Relaxed surfaces of LaAcO2Te (Pmmn)

Miller indices refer to the conventional cell with roughly a = 4.2 Å, b = 13.3 Å, c = 8.4 Å. A slab's termination, or an adsorbate's site, needn't be the most stable one. Unless it was free, the lattice is the bulk crystal's, which may come from another functional.

A (010) slab (8 Ac, 8 La, 16 O and 8 Te atoms), relaxed in r2SCAN+rVV10:
40
Lattice="8.3552 0 0 0 8.3567 0 0 0 29.1048" pbc="T T F"
Te 7.44 1.045 8.226
Te 3.003 5.223 8.246
Ac 5.233 3.13 9.931
Ac 5.233 7.316 9.931
La 1.032 3.13 10.079
La 1.032 7.316 10.079
O 5.203 1.045 11.215
O 3.118 3.072 11.21
O 7.323 3.179 11.247
O 0.957 5.223 11.248
O 5.309 5.223 11.205
O 7.323 7.267 11.247
O 3.118 7.374 11.21
O 1.062 1.045 11.259
La 7.308 1.045 12.345
Ac 3.137 5.223 12.412
La 7.309 5.223 12.487
Ac 3.137 1.045 12.577
Te 0.993 3.134 14.552
Te 5.278 3.134 14.552
Te 0.993 7.312 14.552
Te 5.278 7.312 14.552
Ac 3.137 5.223 16.528
La 7.309 1.045 16.618
Ac 3.137 1.045 16.693
La 7.308 5.223 16.76
O 1.062 5.223 17.846
O 0.957 1.045 17.857
O 5.309 1.045 17.9
O 7.323 3.089 17.858
O 3.118 3.195 17.894
O 5.203 5.223 17.889
O 3.118 7.251 17.894
O 7.323 7.357 17.858
La 1.032 3.138 19.026
La 1.032 7.308 19.026
Ac 5.233 3.138 19.174
Ac 5.233 7.308 19.174
Te 3.003 1.045 20.859
Te 7.44 5.223 20.879

A (010) slab (4 Ac, 4 La, 8 O and 4 Te atoms), relaxed in r2SCAN+rVV10 with the first 8 atoms held:
20
Lattice="4.1784 0 0 0 8.3552 0 0 0 27.0491" pbc="T T F"
O 3.134 1.012 11.211
O 1.045 3.099 11.208
O 3.134 5.256 11.245
O 1.045 7.343 11.241
La 3.134 7.321 12.415
Ac 3.134 3.124 12.497
Te 1.045 0.989 14.552
Te 1.045 5.276 14.552
Te 3.134 2.979 7.935
Te 3.134 7.462 7.929
Ac 1.045 5.234 9.848
La 1.045 1.032 9.967
Ac 3.134 3.141 16.494
La 3.134 7.298 16.546
O 3.134 1.004 17.845
O 1.045 7.32 17.817
O 1.045 3.117 17.89
O 3.134 5.257 17.857
La 1.045 1.016 18.896
Ac 1.045 5.245 19.07

A (130) slab (16 Ac, 16 La, 32 O and 16 Te atoms), relaxed in r2SCAN+rVV10:
80
Lattice="8.3552 0 0 0 18.2796 0 0 0 26.4651" pbc="T T F"
O 3.07 2.106 7.99
O 7.37 2.062 8.006
O 0.986 11.202 8.006
O 5.286 11.246 7.99
Ac 5.237 8.873 8.628
Ac 3.118 18.012 8.628
La 1.044 2.937 8.743
Ac 5.222 3.028 8.678
Te 7.363 6.043 8.695
Te 3.083 6.059 8.705
La 1.03 8.952 8.739
La 7.312 12.077 8.743
Ac 3.133 12.168 8.678
Te 0.992 15.183 8.695
Te 5.272 15.198 8.705
La 7.325 18.092 8.739
O 5.236 0.699 9.409
O 3.119 9.839 9.409
O 1.029 0.688 9.474
O 7.326 9.827 9.474
O 1.017 8.461 10.999
O 5.252 8.467 10.989
O 3.103 17.607 10.989
O 7.338 17.601 10.999
La 1.038 6.131 11.639
Ac 5.229 6.062 11.582
Ac 3.127 15.202 11.582
La 7.317 15.271 11.639
Te 3.091 3.13 11.662
Te 7.35 3.124 11.659
Te 1.005 12.264 11.659
Te 5.265 12.27 11.662
La 1.044 0.145 11.832
La 7.311 9.285 11.832
Ac 5.22 0.218 11.862
Ac 3.136 9.357 11.862
O 3.099 7.003 12.474
O 7.343 7.029 12.504
O 5.256 16.143 12.474
O 1.012 16.169 12.504
O 1.012 5.52 13.961
O 5.256 5.546 13.991
O 3.099 14.686 13.991
O 7.343 14.66 13.961
Ac 5.22 3.192 14.603
La 1.044 3.265 14.633
Ac 3.136 12.331 14.603
La 7.311 12.404 14.633
Te 3.091 0.28 14.803
Te 7.35 0.285 14.806
La 7.317 6.418 14.826
Te 1.005 9.425 14.806
Te 5.265 9.419 14.803
La 1.038 15.558 14.826
Ac 3.127 6.487 14.883
Ac 5.229 15.627 14.883
O 3.103 4.082 15.476
O 7.338 4.088 15.466
O 1.017 13.228 15.466
O 5.252 13.222 15.476
O 1.029 2.722 16.991
O 7.326 11.862 16.991
O 5.236 2.71 17.056
O 3.119 11.85 17.056
La 1.044 0.472 17.722
La 7.325 3.597 17.726
La 7.312 9.612 17.722
La 1.03 12.737 17.726
Ac 5.222 0.382 17.787
Ac 3.118 3.677 17.837
Te 0.992 6.506 17.771
Te 5.272 6.49 17.76
Ac 3.133 9.521 17.787
Ac 5.237 12.816 17.837
Te 3.083 15.63 17.76
Te 7.363 15.646 17.771
O 3.07 1.303 18.475
O 7.37 1.347 18.459
O 5.286 10.443 18.475
O 0.986 10.487 18.459

A (032) slab (16 Ac, 16 La, 32 O and 16 Te atoms), relaxed in r2SCAN+rVV10:
80
Lattice="4.1784 0 0 0 36.5561 0 0 0 26.5178" pbc="T T F"
O 1.045 1.342 7.95
O 3.134 10.431 8.024
O 3.134 28.79 8.024
O 1.045 19.597 8.095
Ac 1.045 3.696 8.64
Ac 3.134 12.828 8.638
Ac 3.134 0.397 8.701
Te 3.134 6.565 8.741
La 1.045 9.601 8.73
Te 3.134 24.71 8.713
Ac 1.045 27.818 8.744
Te 1.045 33.845 8.682
Te 1.045 15.71 8.769
La 3.134 18.741 8.776
La 1.045 21.863 8.779
La 3.134 31.014 8.783
O 1.045 11.855 9.425
O 3.134 2.74 9.46
O 3.134 20.971 9.482
O 1.045 30.136 9.514
O 1.045 4.098 11.007
O 3.134 13.278 10.992
O 1.045 22.351 11.03
O 3.134 31.455 11.049
La 1.045 6.412 11.621
Te 3.134 9.405 11.633
Ac 3.134 33.885 11.602
Te 1.045 0.325 11.686
La 3.134 15.582 11.672
Te 1.045 18.523 11.686
Ac 1.045 24.772 11.652
Te 3.134 27.727 11.734
La 3.134 3.261 11.803
Ac 1.045 12.362 11.876
Ac 3.134 21.472 11.944
La 1.045 30.651 11.869
O 3.134 5.517 12.446
O 1.045 14.714 12.522
O 1.045 32.908 12.512
O 3.134 23.826 12.591
O 1.045 7.001 13.927
O 3.134 16.113 13.996
O 3.134 34.475 14.006
O 1.045 25.31 14.072
La 3.134 0.176 14.649
Ac 1.045 9.355 14.574
Ac 3.134 18.465 14.642
La 1.045 27.566 14.715
Te 1.045 3.101 14.784
Te 3.134 12.304 14.832
La 1.045 15.246 14.846
Te 3.134 30.502 14.832
Ac 3.134 6.055 14.866
Te 1.045 21.422 14.885
La 3.134 24.415 14.897
Ac 1.045 33.498 14.916
O 3.134 8.476 15.488
O 1.045 17.549 15.526
O 3.134 26.729 15.511
O 1.045 35.928 15.469
O 3.134 0.692 17.003
O 1.045 9.857 17.036
O 3.134 18.972 17.093
O 1.045 28.088 17.058
La 3.134 8.964 17.738
La 1.045 12.086 17.742
Te 3.134 15.118 17.749
La 1.045 36.37 17.735
Ac 3.134 3.009 17.773
Te 1.045 6.117 17.805
La 3.134 21.226 17.788
Te 1.045 24.262 17.777
Ac 1.045 30.43 17.817
Te 3.134 33.538 17.836
Ac 1.045 17.999 17.88
Ac 3.134 27.131 17.878
O 3.134 11.23 18.423
O 1.045 2.038 18.493
O 1.045 20.396 18.494
O 3.134 29.486 18.568

A (021) slab (16 Ac, 16 La, 32 O and 16 Te atoms), relaxed in r2SCAN+rVV10 with the first 30 atoms held:
80
Lattice="8.3567 0 0 0 21.3601 0 0 0 26.2786" pbc="T T F"
La 1.045 14.892 11.46
La 5.223 14.892 11.46
O 1.045 6.58 11.802
O 5.223 6.58 11.802
O 1.045 17.237 11.831
O 5.223 17.237 11.831
Te 3.134 11.978 11.872
Te 7.312 11.978 11.872
Ac 1.045 9.028 12.151
Ac 5.223 9.028 12.151
Ac 3.134 5.796 12.826
Ac 7.312 5.796 12.826
Te 1.045 2.846 13.104
Te 5.223 2.846 13.104
O 3.134 18.947 13.145
O 7.312 18.947 13.145
O 3.134 8.244 13.174
O 7.312 8.244 13.174
La 3.134 21.292 13.516
La 7.312 21.292 13.516
Ac 1.045 18.125 14.139
Ac 5.223 18.125 14.139
Te 3.134 15.161 14.406
Te 7.312 15.161 14.406
O 1.045 20.578 14.448
O 5.223 20.578 14.448
O 1.045 9.879 14.472
O 5.223 9.879 14.472
La 1.045 12.229 14.804
La 5.223 12.229 14.804
Te 5.223 17.183 7.911
O 3.155 12.313 8.015
O 7.291 12.313 8.015
La 3.23 14.589 8.426
La 7.216 14.589 8.426
Ac 5.223 11.401 8.882
Ac 1.045 11.517 8.87
O 1.045 14.029 9.148
Te 3.121 8.543 9.225
Te 7.325 8.543 9.225
O 5.223 13.818 9.338
O 1.045 3.35 9.368
O 5.223 3.357 9.363
La 1.045 5.694 9.669
La 5.223 5.697 9.667
La 3.135 2.6 10.16
La 7.311 2.6 10.16
O 3.134 4.934 10.469
O 7.312 4.934 10.469
O 3.108 15.569 10.519
O 7.337 15.569 10.519
Te 1.045 20.975 10.598
Te 5.223 21.054 10.702
Ac 3.181 18.164 10.829
Ac 7.265 18.164 10.829
La 3.082 9.036 15.37
La 7.364 9.036 15.37
Te 1.045 6.169 15.642
Te 5.223 6.275 15.742
O 3.157 11.513 15.738
O 7.289 11.513 15.738
O 3.133 0.79 15.764
O 7.313 0.79 15.764
Ac 3.132 3.213 16.137
Ac 7.314 3.213 16.137
La 1.045 0.037 16.6
La 5.223 0.04 16.598
O 1.045 2.349 16.989
O 5.223 2.353 16.987
O 1.045 13.268 16.954
O 5.223 13.098 17.092
Te 3.144 18.581 17.058
Te 7.302 18.581 17.058
Ac 5.223 15.618 17.394
Ac 1.045 15.713 17.386
Ac 3.052 12.45 17.946
Ac 7.394 12.45 17.946
Te 1.045 9.752 18.293
O 3.116 14.831 18.278
O 7.33 14.831 18.278
